Relaxed structures from a DFT study of Bi on C's site at the coherent twin boundary on (111) in C (Fd-3m)

They can include metastable forms and reference structures, such as a clean host or a free molecule. Learned potentials proposed many of the starting structures, and made any amorphous part.

A guest at one site (BiC431, net moment 1 μB), relaxed in r2SCAN:
432
Lattice="7.5515 -4.3599 0 0 8.7197 0 0 0 37.0507" pbc="T T T"
C 6.291 -2.179 1.476
C 0.002 0.001 1.473
C 2.517 0 1.479
C 5.032 0.001 1.473
C 7.55 0.001 1.476
C 1.258 2.18 1.479
C 3.775 2.18 1.479
C 6.294 2.181 1.476
C 2.517 4.357 1.473
C 5.035 4.36 1.476
C 1.258 6.538 1.476
C 3.775 6.538 1.476
C 5.034 -2.907 1.99
C 1.259 -0.727 1.988
C 3.775 -0.727 1.988
C 6.287 -0.723 1.984
C 0 1.453 1.988
C 2.517 1.453 1.994
C 5.034 1.453 1.988
C 1.258 3.633 1.988
C 3.776 3.633 1.988
C 6.299 3.637 1.984
C 0 5.813 1.99
C 2.517 5.806 1.984
C 5.034 -2.907 3.53
C 7.548 -2.903 3.526
C 3.774 -0.731 3.526
C 6.282 -0.721 3.516
C 2.517 1.453 3.537
C 5.037 1.456 3.526
C 1.254 3.634 3.526
C 3.78 3.634 3.526
C 6.303 3.639 3.516
C 0 5.813 3.53
C 2.517 5.801 3.516
C 1.259 7.989 3.526
C 6.296 -3.63 4.041
C 5.029 -1.452 4.041
C 7.531 -1.442 4.02
C 1.256 0.726 4.046
C 3.777 0.726 4.046
C 6.29 0.73 4.041
C 2.517 2.909 4.046
C 5.054 2.918 4.02
C 1.257 5.082 4.041
C 3.777 5.082 4.041
C 2.517 7.243 4.02
C 0.004 7.267 4.041
C 7.517 -1.434 5.54
C 5.068 2.926 5.54
C 2.517 7.227 5.54
C 6.294 -3.625 5.585
C 5.027 -1.456 5.585
C 1.248 0.721 5.588
C 3.786 0.721 5.588
C 6.291 0.734 5.585
C 2.517 2.918 5.588
C 1.252 5.081 5.585
C 3.782 5.081 5.585
C 0.007 7.263 5.585
C 6.275 -2.173 6.098
C 2.517 -0.074 6.054
C 5.036 -0.001 6.107
C 7.536 0.012 6.098
C 1.194 2.217 6.054
C 3.839 2.217 6.054
C 6.311 2.187 6.098
C 2.517 4.362 6.107
C 5.049 4.372 6.098
C 7.549 4.359 6.107
C 1.256 6.52 6.098
C 3.778 6.52 6.098
C 2.517 -0.362 7.523
C 0.945 2.361 7.523
C 4.089 2.361 7.523
C 6.234 -2.167 7.664
C 0.003 0.002 7.657
C 5.031 0.002 7.657
C 7.511 0.044 7.664
C 6.351 2.193 7.664
C 2.517 4.356 7.657
C 5.074 4.404 7.664
C 1.24 6.483 7.664
C 3.793 6.483 7.664
C 5.034 -2.907 8.185
C 7.466 -2.872 8.166
C 3.789 -0.818 8.166
C 6.273 -0.715 8.187
C 5.12 1.488 8.166
C 6.313 3.645 8.187
C 1.186 3.69 8.166
C 3.848 3.69 8.166
C 0 5.813 8.185
C 2.517 5.79 8.187
C 1.245 7.902 8.166
Bi 2.517 1.453 8.274
C 5.034 -2.907 9.772
C 7.545 -2.898 9.78
C 3.771 -0.736 9.78
C 6.287 -0.723 9.768
C 5.04 1.462 9.78
C 1.248 3.634 9.78
C 3.786 3.634 9.78
C 6.298 3.636 9.768
C 0 5.813 9.772
C 2.517 5.806 9.768
C 1.263 7.984 9.78
C 6.289 -2.175 10.297
C 0.001 0.001 10.285
C 5.033 0.001 10.285
C 7.545 0 10.297
C 2.517 1.453 10.263
C 6.296 2.185 10.297
C 2.517 4.359 10.285
C 5.04 4.36 10.297
C 1.261 6.534 10.297
C 3.773 6.534 10.297
C 2.517 -0.032 10.409
C 1.23 2.196 10.409
C 3.803 2.196 10.409
C 6.288 -2.175 11.85
C 0.001 0 11.845
C 5.033 0 11.845
C 7.545 0.002 11.85
C 6.298 2.185 11.85
C 2.517 4.359 11.845
C 5.041 4.362 11.85
C 1.26 6.533 11.85
C 3.774 6.533 11.85
C 2.517 -0.043 11.914
C 1.221 2.201 11.914
C 3.813 2.201 11.914
C 6.294 -3.63 12.36
C 5.031 -1.454 12.36
C 7.529 -1.441 12.397
C 1.249 0.721 12.392
C 3.785 0.721 12.392
C 6.292 0.73 12.36
C 2.517 2.918 12.392
C 5.056 2.919 12.397
C 1.256 5.084 12.36
C 3.778 5.084 12.36
C 2.517 7.241 12.397
C 0.003 7.265 12.36
C 6.294 -3.632 13.907
C 5.032 -1.453 13.907
C 7.538 -1.446 13.924
C 1.252 0.723 13.92
C 3.781 0.723 13.92
C 6.292 0.728 13.907
C 2.517 2.913 13.92
C 5.047 2.914 13.924
C 1.257 5.085 13.907
C 3.776 5.085 13.907
C 0.002 7.266 13.907
C 2.517 7.251 13.924
C 5.034 -2.907 14.418
C 7.547 -2.905 14.428
C 3.776 -0.731 14.428
C 6.287 -0.723 14.428
C 2.517 1.453 14.425
C 5.038 1.455 14.428
C 1.254 3.636 14.428
C 3.779 3.636 14.428
C 6.299 3.637 14.428
C 0 5.813 14.418
C 2.517 5.806 14.428
C 1.258 7.988 14.428
C 5.034 -2.907 15.96
C 7.549 -2.906 15.964
C 3.776 -0.729 15.964
C 6.289 -0.724 15.964
C 2.517 1.453 15.962
C 5.036 1.454 15.964
C 1.257 3.635 15.964
C 3.777 3.635 15.964
C 6.297 3.636 15.964
C 0 5.813 15.96
C 2.517 5.808 15.964
C 1.258 7.991 15.964
C 6.291 -2.179 16.474
C 0.001 0 16.477
C 2.517 -0.001 16.474
C 5.033 0 16.477
C 7.55 0.001 16.474
C 1.257 2.18 16.474
C 3.776 2.18 16.474
C 6.294 2.181 16.474
C 2.517 4.359 16.477
C 5.036 4.361 16.474
C 1.258 6.538 16.474
C 3.776 6.538 16.474
C 6.292 -2.18 18.011
C 0 0 18.013
C 2.517 0 18.011
C 5.033 0 18.013
C 7.55 0.001 18.011
C 1.258 2.18 18.011
C 3.776 2.18 18.011
C 6.293 2.18 18.011
C 2.517 4.359 18.013
C 5.035 4.36 18.011
C 1.258 6.539 18.011
C 3.776 6.539 18.011
C 6.293 -3.633 18.524
C 2.517 -1.454 18.523
C 5.034 -1.453 18.524
C 1.259 0.727 18.524
C 3.775 0.727 18.524
C 6.292 0.727 18.524
C -0.001 2.907 18.523
C 2.517 2.906 18.524
C 5.034 2.907 18.523
C 1.258 5.086 18.524
C 3.776 5.086 18.524
C 0 7.266 18.524
C 6.293 -3.633 20.06
C 2.517 -1.454 20.06
C 5.034 -1.453 20.06
C 1.259 0.727 20.06
C 3.775 0.727 20.06
C 6.293 0.727 20.06
C 0 2.907 20.06
C 2.517 2.906 20.06
C 5.034 2.907 20.06
C 1.258 5.086 20.06
C 3.776 5.086 20.06
C 0 7.266 20.06
C 5.034 -2.907 20.572
C 1.258 -0.727 20.572
C 3.775 -0.727 20.572
C 6.293 -0.727 20.572
C 0 1.453 20.572
C 2.517 1.453 20.573
C 5.034 1.453 20.572
C 1.258 3.633 20.572
C 3.776 3.633 20.572
C 6.293 3.633 20.572
C 0 5.813 20.572
C 2.517 5.813 20.572
C 5.034 -2.907 22.109
C 1.258 -0.727 22.109
C 3.775 -0.727 22.109
C 6.293 -0.727 22.109
C 0 1.453 22.109
C 2.517 1.453 22.109
C 5.034 1.453 22.109
C 1.258 3.633 22.109
C 3.775 3.633 22.109
C 6.293 3.633 22.109
C 0 5.813 22.109
C 2.517 5.813 22.109
C 3.775 -2.18 22.621
C 6.293 -2.18 22.621
C 0 0 22.621
C 2.517 0 22.621
C 5.034 0 22.621
C 1.258 2.18 22.621
C 3.775 2.18 22.621
C 6.293 2.18 22.621
C 0 4.36 22.621
C 2.517 4.36 22.621
C 5.034 4.36 22.621
C 1.258 6.54 22.621
C 3.775 -2.18 24.157
C 6.293 -2.18 24.157
C 0 0 24.157
C 2.517 0 24.157
C 5.034 0 24.157
C 1.258 2.18 24.157
C 3.775 2.18 24.157
C 6.293 2.18 24.157
C 0 4.36 24.157
C 2.517 4.36 24.157
C 5.034 4.36 24.157
C 1.258 6.54 24.157
C 6.293 -3.633 24.67
C 2.517 -1.453 24.67
C 5.034 -1.453 24.67
C 1.258 0.727 24.67
C 3.775 0.727 24.67
C 6.293 0.727 24.67
C 0 2.906 24.67
C 2.517 2.906 24.67
C 5.034 2.906 24.67
C 1.258 5.086 24.67
C 3.775 5.086 24.67
C 0 7.266 24.67
C 6.293 -3.633 26.205
C 2.517 -1.453 26.205
C 5.034 -1.453 26.205
C 1.258 0.727 26.205
C 3.775 0.727 26.205
C 6.293 0.727 26.205
C 0 2.906 26.205
C 2.517 2.906 26.205
C 5.034 2.906 26.205
C 1.258 5.086 26.205
C 3.775 5.086 26.205
C 0 7.266 26.205
C 5.034 -2.907 26.72
C 1.258 -0.727 26.72
C 3.775 -0.727 26.72
C 6.293 -0.727 26.72
C 0 1.453 26.72
C 2.517 1.453 26.72
C 5.034 1.453 26.72
C 1.258 3.633 26.72
C 3.775 3.633 26.72
C 6.293 3.633 26.72
C 0 5.813 26.72
C 2.517 5.813 26.72
C 5.034 -2.907 28.281
C 1.258 -0.727 28.281
C 3.775 -0.727 28.281
C 6.293 -0.727 28.281
C 0 1.453 28.281
C 2.517 1.453 28.281
C 5.034 1.453 28.281
C 1.258 3.633 28.281
C 3.775 3.633 28.281
C 6.293 3.633 28.281
C 0 5.813 28.281
C 2.517 5.813 28.281
C 6.293 -3.633 28.797
C 2.517 -1.453 28.797
C 5.034 -1.453 28.797
C 1.258 0.727 28.797
C 3.775 0.727 28.797
C 6.293 0.727 28.797
C 0 2.907 28.797
C 2.517 2.907 28.797
C 5.034 2.907 28.797
C 1.258 5.086 28.797
C 3.775 5.086 28.797
C 0 7.266 28.797
C 6.293 -3.633 30.332
C 2.517 -1.453 30.332
C 5.034 -1.453 30.332
C 1.258 0.727 30.332
C 3.775 0.727 30.332
C 6.293 0.727 30.332
C 0 2.907 30.332
C 2.517 2.907 30.332
C 5.034 2.907 30.332
C 1.258 5.086 30.332
C 3.775 5.086 30.332
C 0 7.266 30.332
C 3.775 -2.18 30.844
C 6.293 -2.18 30.844
C 0 0 30.844
C 2.517 0 30.844
C 5.034 0 30.844
C 1.258 2.18 30.844
C 3.775 2.18 30.844
C 6.293 2.18 30.844
C 0 4.36 30.844
C 2.517 4.36 30.844
C 5.034 4.36 30.844
C 1.258 6.54 30.844
C 3.775 -2.18 32.381
C 6.293 -2.18 32.381
C 0 0 32.381
C 2.517 0 32.381
C 5.034 0 32.381
C 1.258 2.18 32.381
C 3.775 2.18 32.381
C 6.293 2.18 32.381
C 0 4.36 32.381
C 2.517 4.36 32.381
C 5.034 4.36 32.381
C 1.258 6.54 32.381
C 5.034 -2.907 32.893
C 1.258 -0.727 32.893
C 3.775 -0.727 32.893
C 6.293 -0.727 32.893
C 0 1.453 32.893
C 2.517 1.453 32.892
C 5.034 1.453 32.893
C 1.258 3.633 32.893
C 3.775 3.633 32.893
C 6.293 3.633 32.893
C 0 5.813 32.893
C 2.517 5.813 32.893
C 5.034 -2.907 34.429
C 1.258 -0.727 34.43
C 3.775 -0.727 34.43
C 6.293 -0.727 34.43
C 0 1.453 34.43
C 2.517 1.453 34.429
C 5.034 1.453 34.43
C 1.258 3.633 34.43
C 3.775 3.633 34.43
C 6.293 3.633 34.43
C 0 5.813 34.429
C 2.517 5.813 34.43
C 6.293 -3.633 34.941
C 2.517 -1.453 34.942
C 5.034 -1.453 34.941
C 1.259 0.727 34.941
C 3.775 0.727 34.941
C 6.293 0.727 34.941
C 0 2.906 34.942
C 2.517 2.906 34.941
C 5.034 2.906 34.942
C 1.258 5.086 34.941
C 3.776 5.086 34.941
C 0 7.266 34.941
C 6.293 -3.633 36.478
C 2.517 -1.453 36.479
C 5.034 -1.453 36.478
C 1.259 0.727 36.478
C 3.775 0.727 36.478
C 6.292 0.727 36.478
C 0 2.906 36.479
C 2.517 2.906 36.478
C 5.034 2.906 36.479
C 1.258 5.086 36.478
C 3.776 5.086 36.478
C 0 7.266 36.478
C 3.776 -2.18 36.99
C 6.292 -2.18 36.99
C 0.001 0.001 36.988
C 2.517 0 36.991
C 5.033 0.001 36.988
C 1.259 2.18 36.991
C 3.775 2.18 36.991
C 6.293 2.18 36.99
C -0.001 4.36 36.99
C 2.517 4.358 36.988
C 5.034 4.36 36.99
C 1.258 6.539 36.99

A guest at one site (BiC431, net moment 1 μB), relaxed in r2SCAN:
432
Lattice="7.5515 -4.3599 0 0 8.7197 0 0 0 37.0507" pbc="T T T"
C 3.771 -2.177 1.472
C 6.29 -2.177 1.474
C 0 0 1.477
C 2.521 0.001 1.474
C 5.034 0 1.48
C 1.262 2.183 1.474
C 3.781 2.183 1.472
C 6.292 2.176 1.474
C 0 4.354 1.472
C 2.517 4.36 1.48
C 5.03 4.361 1.474
C 1.259 6.536 1.474
C 5.023 -2.9 1.978
C 1.264 -0.73 1.984
C 3.776 -0.726 1.993
C 6.292 -0.727 1.993
C 0 1.459 1.983
C 2.529 1.46 1.978
C 5.035 1.453 1.993
C 1.26 3.633 1.993
C 3.776 3.634 1.993
C 6.288 3.63 1.983
C 0 5.8 1.978
C 2.517 5.813 1.993
C 5.017 -2.896 3.506
C 1.269 -0.732 3.515
C 3.777 -0.725 3.538
C 6.291 -0.726 3.538
C 0 1.465 3.515
C 2.535 1.464 3.506
C 5.035 1.452 3.538
C 1.26 3.634 3.538
C 3.775 3.635 3.538
C 6.283 3.627 3.515
C 0 5.793 3.506
C 2.517 5.812 3.538
C 6.258 -3.613 3.996
C 1.294 0.747 3.996
C 0 7.226 3.996
C 2.522 -1.456 4.051
C 5.032 -1.452 4.05
C 3.778 0.728 4.05
C 6.293 0.724 4.05
C 0 2.912 4.051
C 2.519 2.908 4.05
C 5.03 2.904 4.051
C 1.259 5.084 4.05
C 3.774 5.088 4.05
C 6.268 -3.619 5.506
C 1.283 0.741 5.506
C 0 7.238 5.506
C 2.527 -1.459 5.605
C 5.037 -1.453 5.604
C 3.775 0.724 5.604
C 6.292 0.729 5.604
C 0 2.917 5.605
C 2.515 2.907 5.604
C 5.025 2.901 5.605
C 1.26 5.089 5.604
C 3.777 5.084 5.604
C 0 0 5.69
C 3.788 -2.187 6.129
C 6.299 -2.168 6.12
C 2.525 -0.011 6.12
C 5.034 0 6.122
C 1.253 2.192 6.12
C 3.764 2.173 6.129
C 6.28 2.179 6.12
C 5.027 4.349 6.12
C 0 4.374 6.129
C 2.517 4.36 6.122
C 1.272 6.539 6.12
C 3.797 -2.192 7.685
C 6.275 -2.088 7.707
Bi 0 0 7.669
C 2.606 -0.03 7.707
C 5.034 0 7.679
C 6.223 2.119 7.707
C 3.755 2.168 7.685
C 1.277 2.271 7.707
C 4.946 4.33 7.707
C 0 4.384 7.685
C 2.517 4.36 7.679
C 1.329 6.478 7.707
C 5.038 -2.908 8.222
C 3.839 -0.735 8.203
C 6.269 -0.668 8.203
C 4.996 1.403 8.203
C 2.514 1.452 8.222
C 3.713 3.625 8.203
C 1.283 3.692 8.203
C 0 5.817 8.222
C 2.556 5.763 8.203
C 1.604 -0.926 8.367
C 0 1.852 8.367
C 5.948 3.434 8.367
C 5.038 -2.909 9.797
C 1.342 -0.774 9.837
C 3.799 -0.73 9.792
C 6.284 -0.705 9.792
C 5.02 1.435 9.792
C 0 1.549 9.837
C 2.514 1.451 9.797
C 3.753 3.63 9.792
C 6.21 3.585 9.837
C 1.268 3.655 9.792
C 0 5.817 9.797
C 2.531 5.795 9.792
C 3.782 -2.184 10.307
C 6.281 -2.153 10.337
C 0 0 10.291
C 2.546 -0.003 10.337
C 5.034 0 10.318
C 1.271 2.207 10.337
C 3.77 2.176 10.307
C 6.276 2.156 10.337
C 0 4.367 10.307
C 2.517 4.36 10.318
C 5.005 4.357 10.337
C 1.276 6.516 10.336
C 0 0 11.838
C 3.777 -2.18 11.854
C 6.284 -2.17 11.863
C 2.53 0.003 11.863
C 5.034 0 11.86
C 1.268 2.19 11.863
C 3.775 2.179 11.854
C 6.289 2.168 11.863
C 0 4.361 11.854
C 2.517 4.36 11.86
C 5.022 4.363 11.863
C 1.263 6.527 11.863
C 6.29 -3.631 12.361
C 2.521 -1.455 12.371
C 5.031 -1.451 12.375
C 1.262 0.729 12.361
C 3.78 0.729 12.375
C 6.293 0.722 12.375
C 0 2.91 12.371
C 2.521 2.909 12.375
C 5.031 2.905 12.371
C 1.259 5.082 12.375
C 3.772 5.088 12.375
C 0 7.263 12.361
C 6.293 -3.633 13.902
C 2.518 -1.454 13.907
C 5.032 -1.452 13.91
C 1.259 0.727 13.902
C 3.778 0.728 13.91
C 6.293 0.724 13.91
C 0 2.908 13.907
C 2.52 2.908 13.91
C 5.033 2.906 13.907
C 1.258 5.084 13.91
C 3.774 5.088 13.91
C 0 7.267 13.902
C 5.034 -2.906 14.419
C 1.259 -0.727 14.416
C 3.776 -0.726 14.422
C 6.293 -0.727 14.422
C 0 1.453 14.416
C 2.518 1.454 14.419
C 5.035 1.453 14.422
C 1.259 3.633 14.422
C 3.776 3.634 14.422
C 6.293 3.633 14.416
C 0 5.813 14.419
C 2.517 5.813 14.422
C 5.035 -2.907 15.956
C 1.258 -0.726 15.955
C 3.775 -0.726 15.958
C 6.293 -0.727 15.958
C 0 1.453 15.955
C 2.517 1.453 15.956
C 5.035 1.454 15.958
C 1.259 3.633 15.958
C 3.776 3.634 15.958
C 6.293 3.633 15.955
C 0 5.814 15.956
C 2.517 5.813 15.958
C 3.776 -2.18 16.469
C 6.293 -2.18 16.468
C 0 0 16.467
C 2.517 0 16.468
C 5.034 0 16.47
C 1.259 2.18 16.468
C 3.776 2.18 16.469
C 6.293 2.18 16.468
C 0 4.36 16.469
C 2.517 4.36 16.47
C 5.035 4.36 16.468
C 1.258 6.54 16.468
C 3.776 -2.18 18.006
C 6.293 -2.18 18.006
C 0 0 18.005
C 2.517 0 18.006
C 5.034 0 18.006
C 1.259 2.18 18.006
C 3.776 2.18 18.006
C 6.293 2.18 18.006
C 0 4.36 18.006
C 2.517 4.36 18.006
C 5.035 4.36 18.006
C 1.259 6.54 18.006
C 6.293 -3.633 18.518
C 2.517 -1.453 18.518
C 5.035 -1.453 18.518
C 1.259 0.727 18.518
C 3.776 0.727 18.518
C 6.293 0.727 18.518
C 0 2.907 18.518
C 2.517 2.906 18.518
C 5.035 2.907 18.518
C 1.259 5.087 18.518
C 3.776 5.086 18.518
C 0 7.267 18.518
C 6.293 -3.633 20.055
C 2.517 -1.453 20.055
C 5.035 -1.453 20.055
C 1.259 0.727 20.055
C 3.776 0.727 20.055
C 6.293 0.727 20.055
C 0 2.907 20.055
C 2.517 2.907 20.055
C 5.034 2.907 20.055
C 1.259 5.087 20.055
C 3.776 5.087 20.055
C 0 7.267 20.055
C 5.035 -2.907 20.567
C 1.259 -0.727 20.567
C 3.776 -0.727 20.567
C 6.293 -0.727 20.567
C 0 1.453 20.567
C 2.517 1.453 20.567
C 5.034 1.453 20.567
C 1.259 3.633 20.567
C 3.776 3.633 20.567
C 6.293 3.633 20.567
C 0 5.813 20.567
C 2.517 5.813 20.567
C 5.035 -2.907 22.104
C 1.259 -0.727 22.104
C 3.776 -0.727 22.104
C 6.293 -0.727 22.104
C 0 1.453 22.104
C 2.517 1.453 22.104
C 5.034 1.453 22.104
C 1.259 3.633 22.104
C 3.776 3.633 22.104
C 6.293 3.633 22.104
C 0 5.813 22.104
C 2.517 5.813 22.104
C 3.776 -2.18 22.616
C 6.293 -2.18 22.616
C 0 0 22.616
C 2.517 0 22.616
C 5.034 0 22.616
C 1.259 2.18 22.616
C 3.776 2.18 22.616
C 6.293 2.18 22.616
C 0 4.36 22.616
C 2.517 4.36 22.616
C 5.034 4.36 22.616
C 1.259 6.54 22.616
C 3.776 -2.18 24.153
C 6.293 -2.18 24.153
C 0 0 24.153
C 2.517 0 24.153
C 5.034 0 24.153
C 1.259 2.18 24.153
C 3.776 2.18 24.153
C 6.293 2.18 24.153
C 0 4.36 24.153
C 2.517 4.36 24.153
C 5.034 4.36 24.153
C 1.259 6.54 24.153
C 6.293 -3.633 24.665
C 2.517 -1.453 24.665
C 5.034 -1.453 24.665
C 1.259 0.727 24.665
C 3.776 0.727 24.665
C 6.293 0.727 24.665
C 0 2.907 24.665
C 2.517 2.907 24.665
C 5.034 2.907 24.665
C 1.259 5.087 24.665
C 3.776 5.087 24.665
C 0 7.266 24.665
C 6.293 -3.633 26.201
C 2.517 -1.453 26.201
C 5.034 -1.453 26.201
C 1.259 0.727 26.201
C 3.776 0.727 26.201
C 6.293 0.727 26.201
C 0 2.907 26.201
C 2.517 2.907 26.201
C 5.034 2.907 26.201
C 1.259 5.087 26.201
C 3.776 5.087 26.201
C 0 7.266 26.201
C 5.034 -2.907 26.716
C 1.259 -0.727 26.716
C 3.776 -0.727 26.716
C 6.293 -0.727 26.716
C 0 1.453 26.716
C 2.517 1.453 26.716
C 5.034 1.453 26.716
C 1.259 3.633 26.716
C 3.776 3.633 26.716
C 6.293 3.633 26.716
C 0 5.813 26.716
C 2.517 5.813 26.716
C 5.034 -2.907 28.278
C 1.259 -0.727 28.278
C 3.776 -0.727 28.278
C 6.293 -0.727 28.278
C 0 1.453 28.278
C 2.517 1.453 28.278
C 5.034 1.453 28.278
C 1.259 3.633 28.278
C 3.776 3.633 28.278
C 6.293 3.633 28.278
C 0 5.813 28.278
C 2.517 5.813 28.278
C 6.293 -3.633 28.793
C 2.517 -1.453 28.793
C 5.034 -1.453 28.793
C 1.259 0.727 28.793
C 3.776 0.727 28.793
C 6.293 0.727 28.793
C 0 2.907 28.793
C 2.517 2.907 28.793
C 5.034 2.907 28.793
C 1.259 5.087 28.793
C 3.776 5.087 28.793
C 0 7.266 28.793
C 6.293 -3.633 30.329
C 2.517 -1.453 30.329
C 5.034 -1.453 30.329
C 1.259 0.727 30.329
C 3.776 0.727 30.329
C 6.293 0.727 30.329
C 0 2.907 30.329
C 2.517 2.907 30.329
C 5.034 2.907 30.329
C 1.259 5.087 30.329
C 3.776 5.087 30.329
C 0 7.266 30.329
C 3.776 -2.18 30.841
C 6.293 -2.18 30.841
C 0 0 30.841
C 2.517 0 30.841
C 5.034 0 30.841
C 1.259 2.18 30.841
C 3.776 2.18 30.841
C 6.293 2.18 30.841
C 0 4.36 30.841
C 2.517 4.36 30.841
C 5.035 4.36 30.841
C 1.259 6.54 30.841
C 3.776 -2.18 32.378
C 6.293 -2.18 32.378
C 0 0 32.378
C 2.517 0 32.378
C 5.034 0 32.378
C 1.259 2.18 32.378
C 3.776 2.18 32.378
C 6.293 2.18 32.378
C 0 4.36 32.378
C 2.517 4.36 32.378
C 5.035 4.36 32.378
C 1.259 6.54 32.378
C 5.034 -2.907 32.89
C 1.259 -0.726 32.89
C 3.776 -0.726 32.89
C 6.293 -0.727 32.89
C 0 1.453 32.89
C 2.517 1.453 32.89
C 5.035 1.453 32.89
C 1.259 3.633 32.89
C 3.776 3.633 32.89
C 6.293 3.633 32.89
C 0 5.813 32.89
C 2.517 5.813 32.89
C 5.034 -2.906 34.428
C 1.258 -0.726 34.427
C 3.776 -0.726 34.427
C 6.293 -0.727 34.427
C 0 1.453 34.427
C 2.518 1.453 34.428
C 5.035 1.453 34.427
C 1.259 3.633 34.427
C 3.776 3.634 34.427
C 6.293 3.633 34.427
C 0 5.813 34.428
C 2.517 5.813 34.427
C 6.293 -3.633 34.94
C 2.517 -1.453 34.938
C 5.034 -1.453 34.939
C 1.259 0.727 34.94
C 3.777 0.727 34.939
C 6.293 0.726 34.939
C 0 2.906 34.938
C 2.518 2.907 34.939
C 5.035 2.907 34.938
C 1.259 5.086 34.939
C 3.775 5.087 34.939
C 0 7.266 34.94
C 6.292 -3.633 36.478
C 2.517 -1.453 36.474
C 5.033 -1.452 36.477
C 1.259 0.727 36.478
C 3.777 0.727 36.477
C 6.293 0.725 36.477
C 0 2.906 36.474
C 2.519 2.907 36.477
C 5.035 2.907 36.474
C 1.259 5.085 36.477
C 3.775 5.087 36.477
C 0 7.266 36.478
C 3.773 -2.178 36.987
C 6.292 -2.179 36.988
C 0 0 36.99
C 2.519 0 36.988
C 5.034 0 36.991
C 1.26 2.181 36.988
C 3.779 2.182 36.987
C 6.292 2.178 36.988
C 0 4.356 36.987
C 2.517 4.36 36.991
C 5.033 4.36 36.988
C 1.259 6.538 36.988
